Relaxed point defects in La3Bi5O12 (I-43m)

Each is one defect in a periodic cell, named by the atoms that it adds and removes. Nearby atoms may have rearranged, and its site needn't be the most stable one. Unless it was free, the lattice is the bulk crystal's, which may come from another functional.

Bi in place of one La atom (Bi21La11O48, charge +2), loosely relaxed in r2SCAN:
80
Lattice="0 0 -11.3563 0 11.3563 0 11.3563 0 0" pbc="T T T"
La 5.715 2.745 -11.314
Bi 2.83 5.28 -11.35
La 5.661 8.5 -11.253
Bi 3.172 11.352 -11.349
O 1.501 6.696 -10.418
O 10.226 4.341 -10.161
O 7.005 1.12 -10.141
O 4.432 4.622 -10.098
O 6.969 6.815 -10.075
O 4.409 10.182 -10.142
O 1.765 3.859 -10.02
O 3.936 1.548 -9.803
O 7.549 9.735 -9.848
O 10.021 7.421 -9.745
O 7.164 4.054 -9.565
O 4.436 7.403 -9.229
Bi 5.747 5.712 -8.795
Bi 8.584 2.728 -8.586
Bi 2.839 8.615 -8.556
La 0.029 5.677 -8.513
Bi 8.527 8.397 -8.469
La 5.701 11.344 -8.488
Bi 3.009 2.846 -8.388
Bi 11.341 11.337 -8.226
O 1.54 1.545 -7.579
O 9.835 9.806 -7.509
O 9.549 4.138 -7.268
O 1.828 7.193 -7.285
O 7.226 1.815 -7.192
O 4.09 9.642 -7.166
O 10.179 1.165 -6.951
O 1.2 10.178 -6.985
O 4.468 1.378 -6.886
O 1.295 4.448 -6.913
O 10.113 6.834 -6.854
O 6.877 10.037 -6.878
La 2.837 0.008 -5.697
Bi 5.723 2.555 -5.67
La 11.337 2.84 -5.703
Bi 8.824 5.646 -5.718
Bi 2.522 5.68 -5.737
La 11.352 8.534 -5.719
Bi 5.641 8.845 -5.683
La 8.515 11.324 -5.672
O 1.265 6.866 -4.576
O 6.871 1.281 -4.473
O 10.049 4.453 -4.518
O 4.471 10.11 -4.482
O 10.141 10.111 -4.357
O 1.219 1.243 -4.337
O 7.171 9.518 -4.157
O 4.156 1.914 -4.116
O 1.826 4.158 -4.143
O 9.434 7.154 -4.127
O 1.569 9.87 -3.949
O 9.828 1.488 -3.849
Bi 11.351 11.324 -3.16
Bi 2.874 8.504 -2.965
Bi 2.65 2.682 -2.854
Bi 8.456 2.849 -2.922
La 11.304 5.762 -2.931
Bi 8.469 8.531 -2.776
La 5.679 11.336 -2.824
Bi 5.48 5.66 -2.355
O 6.95 7.223 -1.821
O 1.31 7.639 -1.817
O 9.874 3.833 -1.568
O 7.525 1.522 -1.505
O 3.922 4.1 -1.51
O 3.797 9.789 -1.51
O 6.793 4.453 -1.284
O 4.415 1.164 -1.188
O 1.195 4.568 -1.172
O 10.101 6.944 -1.16
O 6.918 10.134 -1.172
O 4.189 6.689 -0.922
Bi 11.354 3.167 -0.079
Bi 0.117 8.083 -0.059
La 8.524 5.597 -0.002
Bi 8.211 11.283 -0.007

Bi in place of one La atom (Bi21La11O48, charge +1, atomic moments summing to 0.9 μB), relaxed in r2SCAN:
80
Lattice="0 0 -11.3563 0 11.3563 0 11.3563 0 0" pbc="T T T"
La 8.52 5.617 -11.355
La 5.703 2.776 -11.334
La 5.658 8.491 -11.29
Bi 3.165 11.35 -11.348
O 1.322 6.795 -10.326
O 6.981 1.14 -10.152
O 10.202 4.357 -10.15
O 4.461 4.55 -10.102
O 6.926 6.828 -10.075
O 4.402 10.167 -10.149
O 1.68 3.848 -9.947
O 3.906 1.536 -9.807
O 9.934 7.448 -9.769
O 7.533 9.761 -9.831
O 7.184 4.078 -9.551
O 4.303 7.306 -9.355
Bi 5.71 5.69 -8.818
Bi 8.585 2.74 -8.581
Bi 2.808 8.596 -8.57
La 0.018 5.679 -8.519
Bi 8.495 8.412 -8.456
La 5.688 11.347 -8.497
Bi 2.957 2.876 -8.431
Bi 11.345 11.341 -8.215
O 1.536 1.538 -7.566
O 9.83 9.803 -7.508
O 1.818 7.2 -7.254
O 7.22 1.814 -7.202
O 9.529 4.133 -7.234
O 4.107 9.582 -7.184
O 10.174 1.17 -6.951
O 1.195 10.169 -6.977
O 4.483 1.32 -6.868
O 1.284 4.46 -6.9
O 10.099 6.842 -6.857
O 6.872 10.049 -6.87
Bi 5.704 2.532 -5.67
La 11.348 2.834 -5.691
Bi 2.52 5.671 -5.716
Bi 8.832 5.655 -5.692
La 0.002 8.523 -5.696
Bi 5.658 8.833 -5.677
La 8.517 11.333 -5.672
La 2.838 11.354 -5.691
O 6.873 1.271 -4.478
O 10.072 4.468 -4.499
O 1.275 6.859 -4.538
O 4.486 10.096 -4.486
O 1.2 1.208 -4.386
O 10.158 10.136 -4.38
O 4.16 1.88 -4.116
O 1.836 4.145 -4.149
O 9.488 7.177 -4.128
O 7.192 9.509 -4.148
O 1.565 9.842 -3.917
O 9.827 1.504 -3.841
Bi 0.008 11.334 -3.165
Bi 8.458 2.865 -2.906
La 11.335 5.73 -2.882
Bi 2.886 8.472 -2.935
Bi 2.714 2.732 -2.804
Bi 8.519 8.541 -2.769
La 5.677 11.341 -2.828
Bi 5.568 5.652 -2.428
O 7.075 7.202 -1.83
O 4.004 4.13 -1.663
O 1.385 7.588 -1.714
O 7.515 1.514 -1.518
O 9.852 3.822 -1.538
O 3.813 9.805 -1.522
O 6.829 4.452 -1.283
O 4.405 1.175 -1.186
O 1.2 4.462 -1.187
O 10.114 6.938 -1.174
O 6.925 10.135 -1.175
O 4.342 6.768 -1.092
Bi 0.003 3.152 -0.027
Bi 2.834 5.415 -0.005
Bi 0.054 8.132 -0.043
Bi 8.201 11.3 -0.001
